Relaxed structures from a DFT study of these cases:
- the reaction O-H* + Ru(EtCp)2 → O-Ru(EtCp)* + EtCpH (Ru(EtCp)2 = bis(ethylcyclopentadienyl)ruthenium) at a full inhibitor layer of acetic acid (bound by AcOH + OH* → C2H3O2* + H2O; 4.1 per nm²), less one molecule per cell, on amorphous TiO2 with 4.1 OH per nm²
- bis(ethylcyclopentadienyl)ruthenium adsorbed on a full inhibitor layer of acetic acid (bound by AcOH + OH* → C2H3O2* + H2O; 4.1 per nm²) on amorphous TiO2 with 4.1 OH per nm²
- bis(ethylcyclopentadienyl)ruthenium adsorbed on a full inhibitor layer of acetic acid (bound by AcOH + OH* → C2H3O2* + H2O; 4.1 per nm²), less one molecule per cell, on amorphous TiO2 with 4.1 OH per nm²

They can include metastable forms and reference structures, such as a clean host or a free molecule. Learned potentials proposed many of the starting structures, and made any amorphous part.

A slab (C26H36O81RuTi36), relaxed in r2SCAN+rVV10 with the first 47 atoms held:
180
Lattice="13 0 0 -6.5 11.2583 0 0 0 30" pbc="T T F"
O 7.145 3.862 6
O -3.152 5.491 6.403
O 4.19 3.112 6.476
O 3.922 0.177 6.751
Ti 8.773 4.061 6.781
O -2.293 8.465 6.923
O 9.6 2.466 7.042
Ti 5.65 3.967 7.069
Ti -2.344 6.75 7.475
Ti 3.905 1.723 7.724
O 5.365 5.664 7.66
Ti -2.189 10.043 7.885
O -0.652 6.258 7.987
Ti 9.406 1.253 8.396
O 8.118 4.448 8.43
O 4.618 8.38 8.356
O 4.009 11.092 8.418
O 5.609 2.754 8.466
O 7.615 0.843 8.588
O 2.293 1.978 8.579
O -0.467 9.516 8.633
O -3.709 9.711 8.83
Ti 5.281 6.845 9.042
O 4.681 0.531 9.054
O -3.212 6.684 9.059
O 7.301 7.459 9.077
O 1.489 4.777 9.332
O 6.505 10.214 9.357
Ti 4.756 9.804 9.48
Ti 6.247 1.338 9.596
Ti 8.244 5.801 9.605
Ti 0.101 5.889 9.558
Ti -5.105 9.102 9.731
O 9.809 2.031 9.945
O 3.756 6.204 9.909
Ti 1.299 1.832 10.098
Ti 0.307 9.35 10.187
O 2.165 9.78 10.227
O -0.526 1.768 10.281
O 6.402 5.481 10.282
O 0.693 7.411 10.531
Ti 2.87 4.807 10.566
O -1.097 5.112 10.661
O 4.293 3.589 10.766
O 5.373 8.192 10.752
O -0.17 11.157 10.923
O 1.778 0.325 10.963
O 8.948 4.963 11.121
Ti 10.96 1.414 11.191
O 6.761 2.588 11.187
O 4.357 10.733 11.24
O 1.827 3.09 11.312
O -1.36 8.934 11.308
O -4.368 8.701 11.393
Ti 5.785 4.278 11.457
Ti -2.419 4.826 11.849
Ti 2.65 10.187 11.924
O 1.955 5.507 12.098
O 8.828 0.771 12.222
O 10.849 2.934 12.25
O 3.159 8.148 12.227
O 4.682 5.758 12.296
Ti 1.578 7.334 12.28
Ti -2.839 8.527 12.288
O 0.931 9.321 12.333
Ti 5.153 7.686 12.42
O -2.474 6.693 12.493
Ti 2.322 0.2 12.73
Ti -0.678 10.355 12.694
Ti 7.476 1.83 12.777
O -2.585 10.524 12.794
O 6.847 7.226 12.977
Ti 1.814 3.514 13.167
O 6.086 4.063 13.419
O 6.295 0.694 13.48
O 5.537 9.301 13.503
O 11.424 0.941 13.599
O 2.285 1.788 13.586
O 0.157 3.721 13.69
O -5.178 10.384 13.681
O -2.299 4.674 13.783
O -3.714 8.157 14.047
Ti 7.444 8.574 14.025
O 3.019 9.996 13.997
Ti -1.449 2.847 14.116
Ti 4.604 5.185 14.073
O 1.28 7.399 14.136
O -0.863 9.074 14.142
O 8.167 2.707 14.282
O 3.103 4.298 14.288
Ti -3.024 6.309 14.327
O 4.249 7.092 14.385
Ti 4.773 10.65 14.526
O 8.363 5.599 14.827
Ti 2.889 8.412 14.976
Ti 7.177 4.275 15.131
Ti -0.258 7.843 15.293
O -1.687 6.784 15.446
O -0.042 2.061 15.552
O 10.528 2.868 15.601
O 5.699 5.451 15.637
O 5.796 2.739 15.728
O 6.858 8.072 15.707
H 4.004 1.051 15.755
H -1.4 10.904 15.82
O 6.219 11.1 15.765
C 0.305 0.961 16.009
O 4.317 8.985 15.958
O 10.085 0.281 16.095
C 6.04 1.553 16.056
Ti 8.894 2.25 16.083
Ti 5.316 7.328 16.137
C 4.879 0.625 16.237
O 1.43 9.175 16.162
O 7.217 1.09 16.263
O 2.919 6.87 16.445
O 0.739 6.472 16.576
H 2.087 0.03 16.693
O 8.066 3.684 16.666
C 1.926 6.155 16.81
H 2.042 1.805 16.929
C 1.465 0.885 16.952
H -3.497 8.447 16.957
O -0.539 8.881 17.017
C 0.635 9.307 17.169
H 4.683 0.495 17.305
H 1.456 4.153 17.335
H 3.211 4.527 17.344
C 10.186 0.442 17.362
H 9.704 5.046 17.444
C 2.212 4.898 17.572
H -4.782 9.308 17.81
H 5.449 10.59 17.803
O 9.528 1.406 17.857
C -3.861 8.738 17.945
H 1.085 0.714 17.963
O 5.357 7.173 17.989
H -0.893 4.081 18.162
C -2.639 5.47 18.189
C 4.485 10.82 18.248
H 1.422 10.91 18.291
H 8.064 6.921 18.384
H -3.104 9.384 18.397
H 3.974 9.859 18.354
C 1.076 9.889 18.451
C -1.37 4.954 18.582
H 2.146 5.126 18.639
C -4.123 7.51 18.82
H 1.906 9.29 18.835
C -2.919 6.637 18.965
H 7.817 2.569 19.11
C 4.594 7.112 19.076
H 11.089 0.026 19.226
O 3.607 7.799 19.232
H 0.25 9.879 19.157
H 7.104 4.146 19.309
C -0.846 5.806 19.601
H 4.931 5.106 19.678
C -1.801 6.846 19.836
H -4.463 7.837 19.808
H 5.466 2.373 19.948
C 7.448 3.267 19.861
H 0.098 5.69 20.112
C 5.083 6.111 20.08
H 6.157 6.226 20.229
Ru -2.711 4.924 20.301
H 10.061 2.017 20.422
C 6.282 2.637 20.626
H -1.701 7.649 20.552
C 8.578 3.647 20.764
C 9.788 2.908 20.967
H 4.543 6.215 21.017
H 6.6 1.729 21.143
H 5.888 3.321 21.381
C 8.607 4.756 21.672
H 7.832 5.501 21.783
C 10.556 3.557 21.981
H -1.483 3.239 22.356
C 9.824 4.702 22.419
H -2.868 5.4 23.182

A slab (C24H34O80RuTi36), relaxed in r2SCAN+rVV10 with the first 47 atoms held:
175
Lattice="13 0 0 -6.5 11.2583 0 0 0 30" pbc="T T F"
O 7.145 3.862 6
O -3.152 5.491 6.403
O 4.19 3.112 6.476
O 3.922 0.177 6.751
Ti 8.773 4.061 6.781
O -2.293 8.465 6.923
O 9.6 2.466 7.042
Ti 5.65 3.967 7.07
Ti -2.344 6.75 7.475
Ti 3.905 1.723 7.724
O 5.365 5.664 7.66
Ti -2.189 10.043 7.885
O -0.652 6.258 7.987
Ti 9.406 1.253 8.396
O 8.118 4.448 8.43
O 4.618 8.38 8.356
O 4.009 11.092 8.418
O 5.609 2.754 8.466
O 7.615 0.843 8.588
O 2.293 1.978 8.579
O -0.467 9.516 8.633
O -3.709 9.711 8.83
Ti 5.281 6.845 9.042
O 4.681 0.531 9.054
O -3.212 6.684 9.059
O 7.301 7.459 9.077
O 1.489 4.777 9.332
O 6.505 10.214 9.357
Ti 4.756 9.804 9.48
Ti 6.247 1.338 9.596
Ti 8.244 5.801 9.605
Ti 0.101 5.889 9.558
Ti -5.105 9.102 9.731
O 9.809 2.031 9.945
O 3.756 6.204 9.909
Ti 1.299 1.832 10.098
Ti 0.307 9.35 10.187
O 2.165 9.78 10.227
O -0.526 1.768 10.281
O 6.402 5.481 10.282
O 0.693 7.411 10.531
Ti 2.87 4.807 10.566
O -1.097 5.112 10.661
O 4.293 3.589 10.766
O 5.373 8.192 10.752
O -0.17 11.157 10.923
O 1.778 0.325 10.963
O 8.954 4.962 11.12
Ti 10.96 1.414 11.189
O 6.764 2.585 11.183
O 4.358 10.734 11.241
O 1.825 3.09 11.314
O -1.356 8.935 11.303
O -4.373 8.71 11.399
Ti 5.786 4.276 11.454
Ti -2.414 4.82 11.853
Ti 2.65 10.191 11.927
O 1.955 5.507 12.099
O 8.831 0.775 12.218
O 10.86 2.926 12.258
O 4.684 5.749 12.29
Ti 1.569 7.33 12.279
O 3.151 8.152 12.251
Ti -2.837 8.528 12.283
O 0.929 9.324 12.337
Ti 5.154 7.68 12.42
O -2.463 6.694 12.485
Ti 2.323 0.2 12.731
Ti -0.678 10.363 12.687
Ti 7.482 1.837 12.776
O -2.584 10.526 12.789
O 6.844 7.223 12.967
Ti 1.829 3.511 13.171
O 6.098 4.06 13.409
O 6.304 0.698 13.479
O 5.535 9.298 13.503
O 11.429 0.932 13.629
O 2.314 1.789 13.583
O 0.176 3.703 13.712
O -5.183 10.402 13.698
O -2.273 4.68 13.784
O -3.703 8.163 14.035
Ti 7.45 8.58 14.008
O 3.022 10.01 13.998
Ti -1.431 2.83 14.124
Ti 4.613 5.187 14.073
O 1.264 7.381 14.134
O -0.874 9.074 14.135
O 8.184 2.711 14.278
O 3.113 4.298 14.292
Ti -3.003 6.317 14.317
O 4.228 7.073 14.365
Ti 4.768 10.632 14.547
O 8.373 5.605 14.774
Ti 2.917 8.382 14.925
Ti 7.188 4.291 15.109
Ti -0.255 7.865 15.289
O -1.676 6.792 15.455
O 0.001 2.018 15.565
O 10.556 2.868 15.609
O 5.726 5.463 15.624
H 4.033 1.054 15.695
O 5.815 2.755 15.707
O 6.884 8.088 15.683
H -1.371 10.91 15.847
O 6.179 11.07 15.826
O 4.311 8.986 15.945
C 0.32 0.91 16.022
C 6.055 1.572 16.045
Ti 8.903 2.281 16.08
O 1.413 9.177 16.077
O 10.053 0.303 16.15
C 4.893 0.646 16.219
Ti 5.353 7.343 16.182
O 7.23 1.114 16.274
O 2.916 6.907 16.474
O 0.74 6.477 16.608
H -4.384 11.189 16.586
O 8.093 3.727 16.654
C 1.934 6.167 16.823
C 1.524 0.788 16.907
H 2.115 1.699 16.882
O -0.505 8.911 17.043
H 8.438 6.357 17.129
C 0.686 9.305 17.129
H 4.661 0.558 17.284
H 1.48 4.152 17.316
H 3.238 4.532 17.292
C 10.171 0.517 17.403
H -1.645 5.275 17.388
C 2.243 4.893 17.549
H 1.2 0.586 17.932
O 9.511 1.487 17.886
C 8.952 6.93 17.885
H 7.8 8.851 17.945
H 4.734 9.981 17.918
O 5.49 7.214 17.965
H 10.106 4.405 18.249
H 6.034 4.605 18.332
C -4.392 8.246 18.33
H 1.306 10.953 18.265
C 4.54 10.975 18.31
H 11.992 0.243 18.408
C -2.158 5.207 18.353
C 1.234 9.869 18.381
H 5.859 2.868 18.545
H 6.309 7.162 18.503
H 2.236 9.472 18.547
H 2.214 5.091 18.624
C -2.88 6.497 18.586
C 5.949 3.815 19.08
H -0.683 3.888 19.222
H 0.576 9.636 19.213
C -3.444 8.63 19.323
H 4.085 10.947 19.298
H 8.053 3.528 19.429
C -1.141 4.858 19.429
H -0.34 5.6 19.466
C -2.516 7.555 19.479
H 5.026 3.976 19.642
H -3.423 9.569 19.856
C 7.159 3.792 20.002
Ru 8.499 6.858 20.029
H -1.68 7.54 20.162
H 5.586 6.315 20.294
H -1.605 4.812 20.417
H 7.032 2.995 20.747
C 7.399 5.077 20.734
C 6.535 6.219 20.799
C 8.51 5.349 21.593
C 7.111 7.181 21.686
H 9.336 4.676 21.772
H 6.687 8.137 21.948
C 8.334 6.638 22.182
H -3.995 7.116 22.879

A slab (C24H34O80RuTi36), relaxed in r2SCAN+rVV10 with the first 47 atoms held:
175
Lattice="13 0 0 -6.5 11.2583 0 0 0 30" pbc="T T F"
O 7.145 3.862 6
O -3.152 5.491 6.403
O 4.19 3.112 6.476
O 3.922 0.177 6.751
Ti 8.773 4.061 6.781
O -2.293 8.465 6.923
O 9.6 2.466 7.042
Ti 5.65 3.967 7.069
Ti -2.344 6.75 7.475
Ti 3.905 1.723 7.724
O 5.365 5.664 7.66
Ti -2.189 10.043 7.885
O -0.652 6.258 7.987
Ti 9.406 1.253 8.396
O 8.118 4.448 8.43
O 4.618 8.38 8.356
O 4.009 11.092 8.418
O 5.609 2.754 8.466
O 7.615 0.843 8.588
O 2.293 1.978 8.579
O -0.467 9.516 8.633
O -3.709 9.711 8.83
Ti 5.281 6.845 9.042
O 4.681 0.531 9.054
O -3.212 6.684 9.059
O 7.301 7.459 9.077
O 1.489 4.777 9.332
O 6.505 10.214 9.357
Ti 4.756 9.804 9.48
Ti 6.247 1.338 9.596
Ti 8.244 5.801 9.605
Ti 0.101 5.889 9.558
Ti -5.105 9.102 9.731
O 9.809 2.031 9.945
O 3.756 6.204 9.909
Ti 1.299 1.832 10.098
Ti 0.307 9.35 10.187
O 2.165 9.78 10.227
O -0.526 1.768 10.281
O 6.402 5.481 10.282
O 0.693 7.411 10.531
Ti 2.87 4.807 10.566
O -1.097 5.112 10.661
O 4.293 3.589 10.766
O 5.373 8.192 10.752
O -0.17 11.157 10.923
O 1.778 0.325 10.963
O 8.952 4.969 11.124
Ti 10.961 1.425 11.196
O 6.761 2.584 11.182
O 4.351 10.742 11.241
O 1.826 3.091 11.313
O -1.359 8.938 11.299
O -4.359 8.712 11.397
Ti 5.788 4.275 11.451
Ti -2.415 4.833 11.857
Ti 2.643 10.229 11.929
O 1.961 5.511 12.094
O 8.825 0.807 12.204
O 10.86 2.944 12.255
O 4.696 5.742 12.29
Ti 1.568 7.328 12.268
Ti -2.83 8.533 12.297
O 0.929 9.331 12.336
Ti 5.172 7.674 12.424
O 3.156 8.168 12.356
O -2.461 6.7 12.499
Ti 2.319 0.197 12.732
Ti -0.677 10.367 12.679
Ti 7.473 1.858 12.788
O -2.582 10.538 12.788
O 6.859 7.224 12.977
Ti 1.83 3.508 13.17
O 6.115 4.047 13.41
O 6.31 0.698 13.482
O 5.539 9.3 13.492
O 11.444 0.952 13.603
O 2.303 1.785 13.585
O 0.178 3.718 13.705
O -5.179 10.394 13.704
O -2.276 4.684 13.791
Ti 7.45 8.578 14.034
O 3.02 10.083 13.968
Ti -1.425 2.839 14.124
Ti 4.635 5.167 14.072
O 1.241 7.356 14.1
O -3.707 8.163 14.053
O -0.905 9.043 14.101
O 8.191 2.718 14.291
O 3.126 4.288 14.283
Ti -3.003 6.314 14.337
O 4.262 7.057 14.352
Ti 4.775 10.646 14.526
O 8.379 5.618 14.821
Ti 2.929 8.389 14.797
Ti 7.198 4.293 15.136
Ti -0.262 7.859 15.269
O -1.687 6.791 15.489
O 0.005 2.031 15.557
O 10.562 2.871 15.613
O 5.729 5.462 15.629
H 4.036 1.071 15.718
O 5.823 2.763 15.729
O 6.862 8.093 15.707
O 6.178 11.085 15.804
O 4.292 9.009 15.867
H -1.376 10.92 15.871
C 0.318 0.922 16.017
O 1.401 9.181 15.967
O 10.067 0.309 16.137
C 6.061 1.576 16.061
Ti 8.913 2.277 16.087
C 4.895 0.658 16.24
Ti 5.31 7.358 16.159
O 7.235 1.111 16.274
O 2.928 6.962 16.403
H -4.355 11.247 16.517
O 0.766 6.49 16.574
O 8.1 3.718 16.67
C 1.966 6.225 16.811
C 1.512 0.786 16.909
H 2.68 4.258 16.861
H 2.061 1.72 16.972
O -0.47 8.922 17.017
C 0.734 9.29 17.058
H -3.322 8.034 17.158
H 4.665 0.579 17.307
C 10.189 0.51 17.39
H -1.173 5.06 17.497
C 2.331 5 17.586
H 8.026 5.953 17.601
H 1.191 0.468 17.904
O 9.507 1.461 17.885
H 4.857 10.026 17.863
O 5.334 7.249 17.966
H 1.47 4.609 18.122
C -3.764 7.766 18.106
H 3.161 5.218 18.259
C 8.346 6.672 18.34
C 1.357 9.782 18.305
H 1.406 10.872 18.252
C 4.583 10.987 18.287
H 11.986 0.322 18.446
H 6.211 7.304 18.383
H 2.37 9.389 18.381
C -1.308 5.125 18.566
H 6.332 4.607 18.691
H 10.249 3.475 19.014
H -0.012 6.861 19.119
H 0.754 9.492 19.162
H 4.101 10.883 19.258
C -2.147 4.297 19.37
C -0.694 6.085 19.429
C -3.542 8.424 19.352
H 7.752 3.909 19.459
Ru -2.854 6.352 19.494
H -2.909 9.284 19.508
C 6.808 4.419 19.656
C 8.003 6.649 19.741
H 6.158 3.748 20.221
C 7.041 5.717 20.418
C -4.299 7.741 20.355
H 6.081 6.232 20.554
C -2.06 4.733 20.732
C -1.154 5.844 20.761
H 7.414 5.504 21.425
H -4.351 8.007 21.4
H 9.306 3.672 21.556
H -0.868 6.405 21.638
C 10.26 4.084 21.897
H 10.86 3.226 22.225
H 9.467 5.898 22.77
C 10.031 5.016 23.08
H -2.023 5.359 23.503
H 9.479 4.512 23.874

A slab (C24H34O80RuTi36), relaxed in r2SCAN+rVV10 with the first 47 atoms held:
175
Lattice="13 0 0 -6.5 11.2583 0 0 0 30" pbc="T T F"
O 7.145 3.862 6
O -3.152 5.491 6.403
O 4.19 3.112 6.476
O 3.922 0.177 6.751
Ti 8.773 4.061 6.781
O -2.293 8.465 6.923
O 9.6 2.466 7.042
Ti 5.65 3.967 7.07
Ti -2.344 6.75 7.475
Ti 3.905 1.723 7.724
O 5.365 5.664 7.66
Ti -2.189 10.043 7.885
O -0.652 6.258 7.987
Ti 9.406 1.253 8.396
O 8.118 4.448 8.43
O 4.618 8.38 8.356
O 4.009 11.092 8.418
O 5.609 2.754 8.466
O 7.615 0.843 8.588
O 2.293 1.978 8.579
O -0.467 9.516 8.633
O -3.709 9.711 8.83
Ti 5.281 6.845 9.042
O 4.681 0.531 9.054
O -3.212 6.684 9.059
O 7.301 7.459 9.077
O 1.489 4.777 9.332
O 6.505 10.214 9.357
Ti 4.756 9.804 9.48
Ti 6.247 1.338 9.596
Ti 8.244 5.801 9.605
Ti 0.101 5.889 9.558
Ti -5.105 9.102 9.731
O 9.809 2.031 9.945
O 3.756 6.204 9.909
Ti 1.299 1.832 10.098
Ti 0.307 9.35 10.187
O 2.165 9.78 10.227
O -0.526 1.768 10.281
O 6.402 5.481 10.282
O 0.693 7.411 10.531
Ti 2.87 4.807 10.566
O -1.097 5.112 10.661
O 4.293 3.589 10.766
O 5.373 8.192 10.752
O -0.17 11.157 10.923
O 1.778 0.325 10.963
O 8.954 4.962 11.12
Ti 10.96 1.413 11.188
O 6.764 2.586 11.184
O 4.358 10.734 11.241
O 1.826 3.09 11.313
O -1.356 8.935 11.304
O -4.374 8.71 11.4
Ti 5.786 4.277 11.455
Ti -2.414 4.819 11.853
Ti 2.651 10.188 11.927
O 1.954 5.507 12.099
O 8.831 0.772 12.218
O 3.151 8.151 12.245
O 10.858 2.925 12.258
O 4.682 5.75 12.29
Ti 1.569 7.33 12.28
Ti -2.838 8.528 12.283
O 0.929 9.324 12.337
Ti 5.153 7.681 12.42
O -2.464 6.693 12.484
Ti 2.324 0.201 12.731
Ti -0.678 10.362 12.687
Ti 7.482 1.834 12.774
O -2.584 10.526 12.789
O 6.843 7.223 12.968
Ti 1.827 3.512 13.17
O 6.096 4.063 13.41
O 6.303 0.696 13.478
O 5.535 9.299 13.503
O 11.427 0.93 13.629
O 2.314 1.79 13.583
O 0.174 3.703 13.706
O -5.183 10.403 13.698
O -2.274 4.679 13.783
O -3.703 8.163 14.034
Ti 7.45 8.581 14.007
O 3.022 10.005 14.001
Ti -1.433 2.829 14.124
Ti 4.611 5.191 14.074
O 1.266 7.382 14.136
O -0.873 9.073 14.136
O 8.18 2.71 14.276
O 3.112 4.3 14.293
Ti -3.004 6.316 14.316
O 4.225 7.076 14.366
Ti 4.768 10.631 14.548
O 8.373 5.603 14.774
Ti 2.916 8.381 14.933
Ti 7.184 4.292 15.109
Ti -0.255 7.863 15.289
O -1.674 6.788 15.454
O -0.007 2.023 15.561
O 10.55 2.868 15.607
O 5.725 5.466 15.625
H 4.03 1.049 15.679
O 5.809 2.756 15.704
O 6.888 8.091 15.683
H -1.374 10.908 15.849
O 6.178 11.075 15.827
O 4.314 8.987 15.949
C 0.315 0.917 16.022
C 6.048 1.572 16.041
O 10.05 0.303 16.15
Ti 8.898 2.28 16.077
O 1.411 9.177 16.085
C 4.887 0.646 16.212
Ti 5.357 7.347 16.186
O 7.224 1.113 16.269
O 2.916 6.911 16.481
O 0.741 6.475 16.612
H -4.397 11.195 16.614
O 8.087 3.725 16.653
C 1.934 6.173 16.837
C 1.517 0.806 16.911
H 2.114 1.712 16.865
O -0.51 8.908 17.043
H 8.438 6.356 17.123
C 0.679 9.307 17.132
H 3.172 4.47 17.201
H 4.646 0.565 17.276
C 10.166 0.517 17.403
H -1.654 5.236 17.382
H 1.42 4.22 17.513
C 2.254 4.915 17.585
H 1.189 0.635 17.94
O 9.504 1.486 17.885
C 8.958 6.917 17.884
H 7.833 8.852 17.949
H 4.74 9.987 17.917
O 5.5 7.221 17.967
H 10.081 4.379 18.233
H 6.018 4.631 18.307
C -2.173 5.169 18.345
C -4.369 8.235 18.333
H 1.299 10.961 18.259
C 4.536 10.978 18.311
H 11.982 0.254 18.418
C 1.22 9.878 18.384
H 5.772 2.905 18.541
H 6.317 7.165 18.507
H 2.419 5.168 18.635
C -2.879 6.467 18.582
H 2.218 9.477 18.562
C 5.899 3.854 19.063
H -0.733 3.818 19.221
H 0.553 9.655 19.213
C -3.415 8.604 19.326
H 4.076 10.942 19.297
H 7.991 3.505 19.426
C -1.168 4.798 19.425
H -0.349 5.521 19.464
C -2.5 7.518 19.478
H 4.98 4.059 19.618
H -3.379 9.543 19.858
C 7.102 3.795 19.992
Ru 8.507 6.839 20.03
H -1.66 7.493 20.155
H 5.583 6.349 20.313
H -1.637 4.765 20.411
H 6.945 3.003 20.737
C 7.374 5.072 20.727
C 6.534 6.23 20.809
C 8.495 5.312 21.581
C 7.133 7.169 21.703
H 9.305 4.618 21.753
H 6.726 8.128 21.983
C 8.348 6.598 22.186
H -3.972 7.051 22.89

A slab (C10H16O80Ti36), relaxed in r2SCAN+rVV10 with the first 47 atoms held:
142
Lattice="13 0 0 -6.5 11.2583 0 0 0 27.5" pbc="T T F"
O 7.145 3.862 6
O -3.152 5.491 6.403
O 4.19 3.112 6.476
O 3.922 0.177 6.751
Ti 8.773 4.061 6.781
O -2.293 8.465 6.923
O 9.6 2.466 7.042
Ti 5.65 3.967 7.069
Ti -2.344 6.75 7.476
Ti 3.905 1.723 7.724
O 5.365 5.664 7.66
Ti -2.189 10.043 7.885
O -0.652 6.258 7.987
Ti 9.406 1.253 8.396
O 8.118 4.448 8.43
O 4.618 8.38 8.356
O 4.009 11.092 8.418
O 5.609 2.754 8.466
O 7.615 0.843 8.588
O 2.293 1.978 8.579
O -0.467 9.516 8.633
O -3.709 9.711 8.83
Ti 5.281 6.845 9.042
O 4.681 0.531 9.054
O -3.212 6.684 9.059
O 7.301 7.459 9.077
O 1.489 4.777 9.332
O 6.505 10.214 9.357
Ti 4.756 9.804 9.48
Ti 6.247 1.338 9.596
Ti 8.244 5.801 9.605
Ti 0.101 5.889 9.558
Ti -5.105 9.102 9.731
O 9.809 2.031 9.945
O 3.756 6.204 9.909
Ti 1.299 1.832 10.098
Ti 0.307 9.35 10.187
O 2.165 9.78 10.227
O -0.526 1.768 10.281
O 6.402 5.481 10.282
O 0.693 7.411 10.531
Ti 2.87 4.807 10.566
O -1.097 5.112 10.661
O 4.293 3.589 10.766
O 5.373 8.192 10.752
O -0.17 11.157 10.923
O 1.778 0.325 10.963
O 8.953 4.969 11.125
Ti 10.961 1.422 11.193
O 6.765 2.584 11.181
O 4.35 10.74 11.241
O 1.826 3.091 11.311
O -1.356 8.939 11.301
Ti 5.791 4.271 11.45
O -4.364 8.711 11.395
Ti -2.415 4.833 11.857
Ti 2.641 10.222 11.93
O 1.96 5.509 12.095
O 8.822 0.798 12.213
O 10.857 2.94 12.256
O 4.696 5.744 12.294
Ti 1.565 7.329 12.276
O 3.156 8.159 12.349
Ti -2.834 8.533 12.291
O 0.93 9.329 12.336
Ti 5.169 7.676 12.423
O -2.459 6.701 12.495
Ti 2.321 0.202 12.73
Ti -0.679 10.369 12.679
Ti 7.473 1.86 12.793
O -2.583 10.538 12.786
O 6.855 7.231 12.975
Ti 1.828 3.513 13.167
O 6.11 4.033 13.407
O 6.306 0.703 13.479
O 5.532 9.3 13.503
O 11.439 0.945 13.605
O 2.306 1.79 13.582
O 0.177 3.72 13.705
O -5.183 10.403 13.699
O -2.273 4.688 13.79
O -3.709 8.169 14.039
Ti 7.448 8.587 14.03
O 3.017 10.061 13.983
Ti -1.43 2.844 14.12
Ti 4.635 5.153 14.066
O 1.235 7.358 14.107
O -0.895 9.062 14.112
O 8.189 2.714 14.302
O 3.119 4.29 14.286
Ti -3.012 6.321 14.33
O 4.274 7.053 14.375
Ti 4.768 10.651 14.531
O 8.37 5.613 14.792
Ti 2.927 8.384 14.833
Ti 7.206 4.288 15.143
Ti -0.274 7.862 15.277
O 0.011 2.03 15.547
O -1.712 6.815 15.487
O 10.562 2.862 15.607
O 5.723 5.445 15.624
H 4.059 1.032 15.666
O 5.824 2.753 15.739
O 6.875 8.109 15.706
H -1.338 10.897 15.839
O 6.182 11.084 15.803
O 4.281 8.977 15.905
C 0.331 0.918 15.997
O 1.408 9.163 15.994
O 10.073 0.296 16.14
C 6.068 1.565 16.059
Ti 8.916 2.28 16.106
Ti 5.333 7.333 16.136
C 4.911 0.63 16.208
O 7.245 1.109 16.283
O 2.89 6.879 16.413
O 0.711 6.468 16.558
H -4.392 11.166 16.561
O 8.104 3.724 16.677
C 1.904 6.14 16.744
H 2.156 1.683 16.808
C 1.543 0.788 16.867
H 1.516 4.075 16.992
O -0.47 8.922 17.035
C 0.732 9.291 17.078
H 4.657 0.54 17.268
H 3.225 4.527 17.279
C 10.205 0.505 17.393
C 2.186 4.826 17.411
H 1.23 0.625 17.901
O 9.537 1.461 17.889
O 5.383 7.162 17.938
H 4.839 10 17.873
H 1.371 10.906 18.246
C 1.345 9.816 18.316
C 4.599 10.974 18.285
H 12.024 0.282 18.41
H 2.368 9.448 18.396
H 1.956 4.915 18.476
H 4.778 6.619 18.451
H 0.752 9.526 19.179
H 4.136 10.902 19.268
